Relaxed structures from a DFT study of Y on Al's site at the 1/2⟨110⟩ 60° dislocation in Al (Fm-3m)

They can include metastable forms and reference structures, such as a clean host or a free molecule. Learned potentials proposed many of the starting structures, and made any amorphous part.

The defect in the dipole's cell (Al629Y), relaxed in PBEsol with the first 426 atoms held:
630
Lattice="43.3893 0 -0.7098 1.2841 27.7781 0.7352 0 0 8.5178" pbc="T T T"
Al 42.283 10.453 -0.291
Al 39.009 12.646 -0.262
Al 24.313 5.518 -0.17
Al 40.767 8.048 -0.192
Al 37.442 10.248 -0.186
Al 37.671 3.33 -0.068
Al 29.294 5.449 -0.14
Al 34.268 5.519 -0.109
Al 39.254 5.678 -0.104
Al 26.018 7.792 -0.125
Al 30.944 7.769 -0.119
Al 21.109 7.94 -0.125
Al 35.867 7.873 -0.133
Al 27.684 10.086 -0.096
Al 32.569 10.109 -0.125
Al 22.811 10.21 -0.08
Al 41.154 1.187 -0.003
Al 42.734 3.523 -0.03
Al 2.209 8.272 0.344
Al 3.698 10.674 0.251
Al 0.896 5.864 0.652
Al 2.873 1.386 0.794
Al 4.491 3.717 0.83
Al 44.328 24.488 0.819
Al 40.845 26.63 0.753
Al 41.233 19.77 0.943
Al 42.745 22.14 0.854
Al 8.019 1.49 0.991
Al 42.991 15.171 1.014
Al 18.273 1.177 1.109
Al 13.153 1.408 1.09
Al 9.747 3.768 1.118
Al 6.125 5.994 1.135
Al 41.42 12.756 1.096
Al 20.053 3.373 1.179
Al 14.944 3.61 1.175
Al 21.814 5.596 1.242
Al 43.195 8.152 1.166
Al 39.868 10.345 1.187
Al 36.594 12.546 1.214
Al 35.153 3.246 1.332
Al 26.805 5.466 1.262
Al 31.78 5.468 1.298
Al 36.758 5.592 1.316
Al 16.768 5.804 1.251
Al 41.759 5.77 1.322
Al 11.492 6.012 1.274
Al 28.48 7.762 1.299
Al 33.406 7.808 1.298
Al 23.559 7.853 1.292
Al 18.676 8.045 1.302
Al 38.322 7.954 1.264
Al 13.914 8.303 1.338
Al 25.244 10.131 1.331
Al 30.127 10.079 1.312
Al 35.008 10.167 1.269
Al 38.609 1.086 1.392
Al 40.196 3.424 1.367
Al 9.278 8.399 1.398
Al 20.391 10.314 1.353
Al 15.6 10.571 1.396
Al 22.07 12.585 1.393
Al 17.28 12.84 1.433
Al 10.841 10.766 1.463
Al 12.485 13.056 1.479
Al 18.94 15.113 1.468
Al 14.131 15.335 1.505
Al 9.285 15.421 1.545
Al 15.8 17.611 1.541
Al 2.543 26.828 1.519
Al 4.59 8.361 1.597
Al 6.091 10.733 1.584
Al 7.673 13.087 1.55
Al 4.438 15.35 1.617
Al 1.169 17.57 1.647
Al 6.042 17.709 1.586
Al 10.927 17.733 1.557
Al 2.744 19.945 1.594
Al 17.502 19.881 1.586
Al 12.593 20.028 1.586
Al 7.667 20.05 1.58
Al 4.342 22.299 1.57
Al 14.298 22.302 1.631
Al 9.317 22.37 1.6
Al 5.97 24.639 1.578
Al 7.621 26.969 1.622
Al 2.851 12.971 1.67
Al 16.026 24.549 1.694
Al 10.992 24.67 1.651
Al 12.698 26.944 1.728
Al 1.298 10.569 1.763
Al 17.784 26.762 1.766
Al 1.9 3.621 2.147
Al 0.314 1.288 2.159
Al 3.465 5.945 2.217
Al 41.802 24.394 2.223
Al 43.389 26.731 2.198
Al 5.437 1.463 2.298
Al 43.678 19.864 2.326
Al 7.12 3.751 2.441
Al 43.83 12.869 2.449
Al 42.132 17.473 2.403
Al 15.714 1.298 2.523
Al 10.59 1.477 2.476
Al 42.283 10.453 2.548
Al 40.58 15.061 2.495
Al 17.508 3.488 2.596
Al 12.357 3.721 2.583
Al 40.767 8.048 2.648
Al 39.009 12.646 2.577
Al 29.294 5.449 2.7
Al 24.312 5.518 2.669
Al 34.268 5.519 2.73
Al 19.304 5.694 2.663
Al 39.254 5.678 2.736
Al 14.176 5.92 2.684
Al 8.78 6.023 2.666
Al 26.018 7.792 2.714
Al 30.943 7.769 2.72
Al 21.109 7.94 2.714
Al 35.867 7.873 2.706
Al 16.274 8.166 2.736
Al 27.684 10.086 2.743
Al 32.569 10.109 2.714
Al 37.442 10.248 2.653
Al 41.154 1.187 2.837
Al 37.671 3.33 2.771
Al 42.734 3.523 2.809
Al 11.592 8.408 2.785
Al 22.811 10.21 2.76
Al 17.988 10.436 2.791
Al 13.221 10.698 2.846
Al 19.672 12.708 2.832
Al 6.946 8.365 2.88
Al 8.466 10.761 2.934
Al 14.886 12.964 2.875
Al 10.078 13.096 2.929
Al 16.541 15.235 2.907
Al 11.711 15.399 2.942
Al 18.22 17.507 2.947
Al 5.264 13.044 3.023
Al 6.861 15.402 2.995
Al 3.602 17.651 3.031
Al 8.484 17.739 2.988
Al 13.367 17.689 2.969
Al 5.204 20.01 3.003
Al 15.051 19.967 3.008
Al 10.131 20.057 3.002
Al 1.852 22.226 2.984
Al 6.83 22.35 3.002
Al 11.806 22.353 3.037
Al 3.457 24.572 2.968
Al 8.481 24.676 3.034
Al 5.082 26.911 2.983
Al 3.698 10.674 3.091
Al 2.017 15.271 3.087
Al 16.796 22.224 3.058
Al 18.557 24.448 3.121
Al 13.506 24.626 3.097
Al 10.161 26.978 3.105
Al 2.209 8.272 3.184
Al 15.237 26.868 3.173
Al 0.896 5.864 3.491
Al 2.873 1.386 3.633
Al 40.845 26.63 3.592
Al 4.491 3.717 3.669
Al 42.745 22.14 3.694
Al 44.328 24.488 3.658
Al 8.019 1.49 3.83
Al 41.233 19.77 3.782
Al 18.273 1.177 3.948
Al 13.153 1.408 3.929
Al 41.42 12.756 3.935
Al 42.991 15.171 3.853
Al 20.053 3.373 4.018
Al 14.944 3.61 4.014
Al 9.747 3.768 3.958
Al 6.125 5.994 3.974
Al 43.195 8.152 4.005
Al 39.868 10.345 4.027
Al 26.805 5.466 4.102
Al 31.78 5.468 4.137
Al 21.814 5.596 4.082
Al 16.768 5.804 4.09
Al 11.492 6.012 4.114
Al 28.48 7.762 4.138
Al 33.406 7.808 4.137
Al 23.559 7.853 4.131
Al 18.676 8.045 4.142
Al 38.322 7.954 4.104
Al 35.008 10.167 4.108
Al 36.594 12.546 4.053
Al 38.609 1.086 4.231
Al 35.153 3.246 4.171
Al 40.196 3.424 4.206
Al 36.758 5.592 4.155
Al 41.759 5.77 4.161
Al 13.914 8.303 4.177
Al 9.278 8.399 4.238
Al 25.244 10.131 4.17
Al 30.127 10.079 4.152
Al 20.391 10.314 4.192
Al 15.6 10.571 4.235
Al 22.07 12.585 4.233
Al 10.841 10.766 4.302
Al 17.28 12.84 4.272
Al 12.485 13.056 4.318
Al 18.94 15.113 4.308
Al 14.131 15.335 4.344
Al 4.59 8.361 4.436
Al 6.091 10.733 4.423
Al 7.673 13.087 4.389
Al 9.285 15.421 4.384
Al 15.8 17.611 4.38
Al 6.042 17.709 4.425
Al 10.927 17.733 4.397
Al 2.744 19.945 4.433
Al 17.502 19.881 4.426
Al 12.593 20.028 4.425
Al 7.667 20.05 4.419
Al 4.342 22.299 4.409
Al 9.317 22.37 4.44
Al 5.97 24.639 4.417
Al 2.543 26.828 4.358
Al 2.851 12.971 4.509
Al 4.438 15.35 4.456
Al 1.169 17.57 4.487
Al 14.298 22.302 4.47
Al 16.026 24.549 4.533
Al 10.992 24.67 4.49
Al 7.621 26.969 4.461
Al 1.298 10.569 4.602
Al 17.784 26.762 4.605
Al 12.698 26.944 4.567
Al 0.314 1.288 4.998
Al 1.9 3.621 4.986
Al 43.389 26.731 5.037
Al 5.437 1.463 5.137
Al 3.465 5.945 5.056
Al 41.802 24.394 5.062
Al 42.132 17.473 5.243
Al 43.678 19.864 5.165
Al 10.59 1.477 5.316
Al 7.12 3.751 5.281
Al 43.83 12.869 5.289
Al 40.58 15.061 5.334
Al 15.714 1.298 5.362
Al 17.508 3.488 5.436
Al 12.357 3.721 5.422
Al 42.283 10.453 5.387
Al 39.009 12.646 5.417
Al 29.294 5.449 5.539
Al 24.312 5.518 5.508
Al 19.304 5.694 5.502
Al 14.176 5.92 5.523
Al 8.78 6.023 5.506
Al 35.867 7.873 5.545
Al 40.767 8.048 5.487
Al 37.442 10.248 5.493
Al 37.671 3.33 5.61
Al 42.734 3.523 5.648
Al 34.268 5.519 5.57
Al 39.254 5.678 5.575
Al 26.018 7.792 5.553
Al 30.944 7.769 5.56
Al 21.109 7.94 5.553
Al 16.274 8.166 5.576
Al 11.592 8.408 5.624
Al 27.684 10.086 5.582
Al 32.569 10.109 5.554
Al 22.811 10.21 5.599
Al 17.988 10.436 5.63
Al 41.154 1.187 5.676
Al 6.946 8.365 5.72
Al 13.221 10.698 5.685
Al 19.672 12.708 5.671
Al 14.886 12.964 5.714
Al 16.541 15.235 5.746
Al 8.466 10.761 5.773
Al 10.078 13.096 5.768
Al 6.861 15.402 5.835
Al 11.711 15.399 5.781
Al 18.22 17.507 5.787
Al 8.484 17.739 5.827
Al 13.367 17.689 5.809
Al 5.204 20.01 5.842
Al 15.051 19.967 5.847
Al 10.131 20.057 5.841
Al 1.852 22.226 5.823
Al 6.83 22.35 5.841
Al 3.457 24.572 5.807
Al 5.082 26.911 5.823
Al 3.698 10.674 5.93
Al 5.264 13.044 5.863
Al 2.017 15.271 5.926
Al 3.602 17.651 5.871
Al 16.796 22.224 5.897
Al 11.806 22.353 5.877
Al 13.506 24.626 5.936
Al 8.481 24.676 5.873
Al 10.161 26.978 5.945
Al 2.209 8.272 6.023
Al 18.557 24.448 5.96
Al 15.237 26.868 6.012
Al 0.896 5.864 6.33
Al 40.845 26.63 6.432
Al 2.873 1.386 6.472
Al 4.491 3.717 6.508
Al 42.745 22.14 6.533
Al 44.328 24.488 6.497
Al 41.233 19.77 6.622
Al 8.019 1.49 6.669
Al 42.991 15.171 6.692
Al 18.273 1.177 6.787
Al 13.153 1.408 6.769
Al 9.747 3.768 6.797
Al 6.125 5.994 6.814
Al 43.195 8.152 6.845
Al 41.42 12.756 6.775
Al 20.053 3.373 6.858
Al 14.944 3.61 6.853
Al 26.805 5.466 6.941
Al 21.814 5.596 6.921
Al 16.768 5.804 6.929
Al 38.322 7.954 6.943
Al 35.008 10.167 6.948
Al 39.868 10.345 6.866
Al 36.594 12.546 6.893
Al 35.153 3.246 7.01
Al 40.196 3.424 7.046
Al 31.78 5.468 6.976
Al 36.758 5.592 6.995
Al 41.759 5.77 7
Al 11.493 6.012 6.953
Al 28.48 7.762 6.977
Al 33.406 7.808 6.976
Al 23.559 7.853 6.971
Al 18.676 8.045 6.981
Al 13.914 8.303 7.016
Al 25.244 10.131 7.01
Al 30.127 10.079 6.991
Al 20.391 10.314 7.032
Al 38.609 1.086 7.071
Al 9.278 8.399 7.077
Al 15.6 10.571 7.074
Al 10.841 10.766 7.142
Al 22.07 12.585 7.072
Al 17.28 12.84 7.112
Al 18.94 15.113 7.147
Al 7.673 13.087 7.228
Al 12.485 13.056 7.157
Al 14.131 15.335 7.183
Al 9.285 15.421 7.223
Al 15.8 17.611 7.219
Al 10.927 17.733 7.236
Al 4.342 22.299 7.248
Al 2.543 26.828 7.197
Al 4.59 8.361 7.275
Al 6.091 10.733 7.262
Al 2.851 12.971 7.348
Al 4.438 15.35 7.295
Al 1.169 17.57 7.326
Al 6.042 17.709 7.265
Al 2.744 19.945 7.273
Al 17.502 19.881 7.265
Al 12.593 20.028 7.264
Al 7.667 20.05 7.258
Al 14.298 22.302 7.31
Al 9.317 22.37 7.279
Al 5.97 24.639 7.256
Al 10.992 24.67 7.33
Al 7.621 26.969 7.301
Al 1.298 10.569 7.442
Al 16.026 24.549 7.372
Al 17.784 26.762 7.445
Al 12.698 26.944 7.406
Al 0.314 1.288 7.838
Al 1.9 3.621 7.826
Al 3.465 5.945 7.895
Al 41.802 24.394 7.901
Al 43.389 26.731 7.876
Al 5.437 1.463 7.977
Al 43.678 19.864 8.005
Al 7.12 3.751 8.12
Al 43.83 12.869 8.128
Al 42.132 17.473 8.082
Al 15.714 1.298 8.202
Al 10.59 1.477 8.155
Al 40.58 15.061 8.174
Al 17.508 3.488 8.275
Al 12.357 3.721 8.262
Al 19.304 5.694 8.341
Al 8.78 6.023 8.345
Al 14.176 5.92 8.362
Al 16.274 8.166 8.415
Al 11.592 8.408 8.464
Al 17.988 10.436 8.47
Al 13.221 10.698 8.524
Al 19.672 12.708 8.511
Al 6.946 8.365 8.559
Al 8.466 10.761 8.613
Al 14.886 12.964 8.553
Al 10.078 13.096 8.607
Al 16.541 15.235 8.586
Al 11.711 15.399 8.621
Al 18.22 17.507 8.626
Al 13.367 17.689 8.648
Al 3.457 24.572 8.647
Al 5.264 13.044 8.702
Al 6.861 15.402 8.674
Al 3.602 17.651 8.71
Al 8.484 17.739 8.667
Al 5.204 20.01 8.681
Al 15.051 19.967 8.687
Al 10.131 20.057 8.68
Al 1.852 22.226 8.663
Al 16.796 22.224 8.737
Al 6.83 22.35 8.681
Al 11.806 22.353 8.716
Al 8.481 24.676 8.713
Al 5.082 26.911 8.662
Al 2.017 15.271 8.766
Al 18.557 24.448 8.8
Al 13.506 24.626 8.776
Al 10.161 26.978 8.784
Al 15.237 26.868 8.852
Al 25.899 0.898 -0.271
Al 20.814 1.072 -0.308
Al 27.622 3.146 -0.178
Al 22.579 3.283 -0.235
Al 34.179 12.461 -0.159
Al 30.989 0.841 -0.127
Al 32.635 3.18 -0.106
Al 29.324 12.386 -0.089
Al 30.954 14.689 -0.098
Al 36.067 0.992 -0.047
Al 24.476 12.487 -0.047
Al 26.123 14.757 -0.026
Al 29.385 19.229 0.072
Al 27.029 21.851 0.193
Al 28.857 24.09 0.308
Al 23.607 24.241 0.279
Al 32.531 21.839 0.434
Al 25.411 26.452 0.371
Al 30.597 26.328 0.541
Al 34.129 24.104 0.722
Al 35.737 26.433 0.7
Al 37.74 21.962 0.839
Al 39.275 24.302 0.794
Al 39.722 17.365 1.039
Al 23.355 0.978 1.121
Al 38.176 14.948 1.139
Al 36.406 19.561 1.098
Al 28.45 0.829 1.225
Al 25.102 3.207 1.201
Al 34.926 17.138 1.194
Al 33.518 0.901 1.341
Al 30.128 3.138 1.277
Al 31.756 12.395 1.299
Al 33.364 14.753 1.267
Al 26.895 12.414 1.354
Al 28.535 14.697 1.359
Al 23.727 14.865 1.422
Al 30.176 16.97 1.355
Al 25.398 17.137 1.445
Al 31.702 19.429 1.366
Al 20.629 17.385 1.507
Al 27.059 19.407 1.496
Al 22.356 19.658 1.549
Al 29.759 21.759 1.636
Al 24.318 21.92 1.596
Al 19.29 22.121 1.635
Al 26.196 24.138 1.686
Al 21.075 24.338 1.7
Al 27.992 26.372 1.81
Al 22.865 26.545 1.771
Al 31.465 24.038 2.002
Al 33.157 26.336 2.078
Al 35.174 21.876 2.183
Al 36.714 24.202 2.19
Al 38.294 26.533 2.157
Al 40.251 22.048 2.278
Al 38.812 19.663 2.417
Al 20.815 1.071 2.53
Al 37.324 17.246 2.525
Al 25.894 0.906 2.562
Al 22.578 3.284 2.604
Al 35.774 14.838 2.622
Al 30.981 0.836 2.713
Al 27.621 3.151 2.66
Al 32.636 3.174 2.731
Al 34.178 12.458 2.68
Al 30.955 14.677 2.739
Al 32.541 17.063 2.703
Al 34.051 19.434 2.657
Al 36.057 0.987 2.791
Al 29.322 12.382 2.752
Al 24.476 12.485 2.793
Al 26.123 14.76 2.813
Al 27.768 17.012 2.826
Al 29.385 19.286 2.836
Al 21.335 14.986 2.867
Al 23.024 17.268 2.901
Al 24.729 19.546 2.948
Al 19.947 19.773 2.994
Al 26.862 21.817 2.988
Al 21.797 22.017 3.043
Al 28.761 24.079 3.113
Al 23.611 24.236 3.108
Al 32.49 21.797 3.242
Al 25.418 26.451 3.197
Al 20.324 26.65 3.191
Al 30.576 26.281 3.399
Al 35.72 26.424 3.541
Al 34.088 24.071 3.573
Al 39.274 24.299 3.631
Al 37.748 21.952 3.669
Al 39.722 17.365 3.88
Al 36.422 19.54 3.93
Al 23.355 0.976 3.958
Al 25.101 3.206 4.043
Al 38.177 14.948 3.978
Al 34.934 17.123 4.026
Al 28.442 0.827 4.059
Al 30.127 3.136 4.119
Al 31.756 12.394 4.14
Al 33.362 14.751 4.103
Al 33.507 0.892 4.177
Al 26.895 12.414 4.194
Al 28.535 14.695 4.203
Al 30.171 16.975 4.175
Al 31.714 19.409 4.196
Al 23.726 14.868 4.262
Al 25.399 17.14 4.291
Al 20.629 17.387 4.346
Al 27.07 19.411 4.313
Al 29.407 21.681 4.274
Al 22.36 19.662 4.399
Al 24.32 21.922 4.448
Al 19.291 22.122 4.476
Al 26.147 24.147 4.523
Al 21.081 24.338 4.538
Al 27.964 26.387 4.635
Al 22.862 26.546 4.607
Al 31.302 23.858 4.87
Al 33.114 26.297 4.909
Al 35.246 21.852 5.008
Al 36.731 24.204 5.018
Al 38.302 26.535 4.993
Al 40.252 22.048 5.119
Al 38.812 19.668 5.258
Al 25.896 0.892 5.405
Al 20.812 1.073 5.369
Al 22.581 3.281 5.445
Al 37.319 17.249 5.369
Al 30.979 0.83 5.547
Al 27.619 3.143 5.499
Al 34.178 12.461 5.52
Al 35.771 14.839 5.463
Al 32.537 17.045 5.532
Al 34.067 19.404 5.488
Al 36.071 0.995 5.627
Al 32.636 3.177 5.569
Al 29.323 12.383 5.591
Al 24.477 12.488 5.633
Al 30.954 14.687 5.576
Al 29.402 19.24 5.627
Al 26.124 14.758 5.654
Al 21.338 14.989 5.707
Al 27.769 17.029 5.67
Al 23.024 17.271 5.74
Al 24.766 19.557 5.796
Al 19.941 19.77 5.833
Al 26.926 21.855 5.829
Al 21.801 22.018 5.887
Al 28.643 24.13 5.953
Al 23.607 24.242 5.957
Al 25.401 26.454 6.044
Al 20.325 26.651 6.031
Al 32.728 21.773 6.116
Al 30.557 26.301 6.205
Al 34.199 24.121 6.378
Al 35.749 26.447 6.373
Al 37.743 21.959 6.517
Al 39.27 24.301 6.473
Al 39.72 17.366 6.719
Al 23.352 0.978 6.8
Al 38.175 14.949 6.818
Al 36.416 19.553 6.777
Al 28.444 0.831 6.896
Al 25.103 3.204 6.882
Al 33.361 14.756 6.945
Al 34.927 17.13 6.876
Al 33.533 0.917 7.018
Al 30.13 3.133 6.956
Al 26.895 12.41 7.031
Al 31.754 12.4 6.978
Al 28.531 14.698 7.04
Al 30.166 16.951 7.026
Al 31.718 19.352 7.025
Al 23.73 14.874 7.102
Al 25.404 17.153 7.125
Al 20.628 17.387 7.186
Al 27.145 19.485 7.166
Al 22.366 19.662 7.232
Y 29.855 21.741 7.174
Al 24.37 21.929 7.289
Al 19.288 22.123 7.314
Al 26.148 24.144 7.399
Al 21.08 24.34 7.379
Al 27.961 26.374 7.5
Al 22.86 26.551 7.45
Al 31.618 24.13 7.673
Al 33.204 26.375 7.738
Al 38.294 26.533 7.833
Al 35.191 21.872 7.865
Al 36.715 24.2 7.868
Al 40.252 22.05 7.958
Al 38.809 19.671 8.098
Al 37.318 17.253 8.208
Al 35.77 14.842 8.302
Al 34.04 19.443 8.335
Al 32.533 17.055 8.389
Al 21.337 14.989 8.544
Al 27.767 17.029 8.498
Al 23.022 17.27 8.579
Al 24.76 19.553 8.613
Al 19.941 19.77 8.671
Al 21.795 22.017 8.718
Al 20.325 26.65 8.87
